Relaxed structures from a DFT study of C on O's site in Ta2O5 (C2/c)

They can include metastable forms and reference structures, such as a clean host or a free molecule. Learned potentials proposed many of the starting structures, and made any amorphous part.

A periodic cell (CO49Ta20, charge -2), relaxed in DD-RSH-CAM:
70
Lattice="6.4114 -7.3006 0.0282 -7.7548 -2.4335 5.341 -5.068 -7.3006 -5.3974" pbc="T T T"
Ta -0.771 -13.399 -4.138
O -5.401 -6.738 -4.041
Ta -3.617 -10.952 -3.919
Ta -3.63 -6.024 -3.922
O -1.772 -14.936 -3.372
O -1.781 -10.06 -3.364
O 2.203 -11.851 -2.867
O -4.248 -9.482 -2.776
O -0.818 -12.405 -2.607
O -7.229 -10.004 -2.625
O -0.771 -7.542 -2.593
O 3.204 -9.303 -2.074
O -3.296 -11.839 -2.031
O -3.255 -6.972 -2.042
Ta -7.876 -8.52 -1.478
O -6.075 -12.736 -1.377
Ta -1.401 -10.926 -1.436
O 0.302 -10.175 -1.367
O -6.09 -7.908 -1.411
Ta -1.439 -6.065 -1.448
Ta -4.297 -13.364 -1.256
O 0.343 -5.416 -1.322
Ta -4.292 -8.486 -1.225
Ta 2.129 -6.063 -1.24
Ta 2.009 -11.102 -1.123
O -2.438 -14.267 -0.689
O -8.85 -11.839 -0.709
O -2.427 -9.398 -0.698
O -2.414 -4.531 -0.687
O 3.965 -6.962 -0.638
C -5.157 -5.332 -0.364
O -4.916 -14.88 -0.161
O -4.908 -9.969 -0.107
O 1.486 -7.547 -0.088
O 1.48 -2.682 -0.073
O -7.85 -14.339 0.095
O -1.5 -11.903 0.107
O -7.875 -9.474 0.069
O -1.446 -7.04 0.089
O -1.475 -2.175 0.104
O -3.979 -12.502 0.634
O -10.347 -10.065 0.632
O -3.901 -7.681 0.665
O 2.456 -5.195 0.712
O -3.962 -2.764 0.653
Ta -8.556 -10.946 1.21
Ta -2.118 -8.525 1.239
Ta -8.483 -6.11 1.21
Ta -2.121 -3.668 1.226
O -6.754 -11.588 1.287
O -0.318 -9.179 1.338
Ta -4.947 -6.056 1.338
Ta -4.97 -10.985 1.447
Ta 1.448 -8.522 1.446
O -6.777 -6.79 1.375
O -0.333 -4.302 1.353
O -3.091 -10.042 1.98
O -9.508 -7.64 1.966
O -3.108 -5.201 1.99
O -5.608 -9.451 2.551
O 0.818 -7.045 2.588
O -5.596 -4.61 2.579
O -2.122 -7.542 2.778
O -8.52 -5.123 2.754
O -4.626 -2.099 3.343
O -4.587 -6.999 3.462
Ta -2.837 -10.977 3.897
Ta -2.815 -6.086 3.934
O -1.013 -10.294 4.009
Ta -5.666 -3.636 4.105
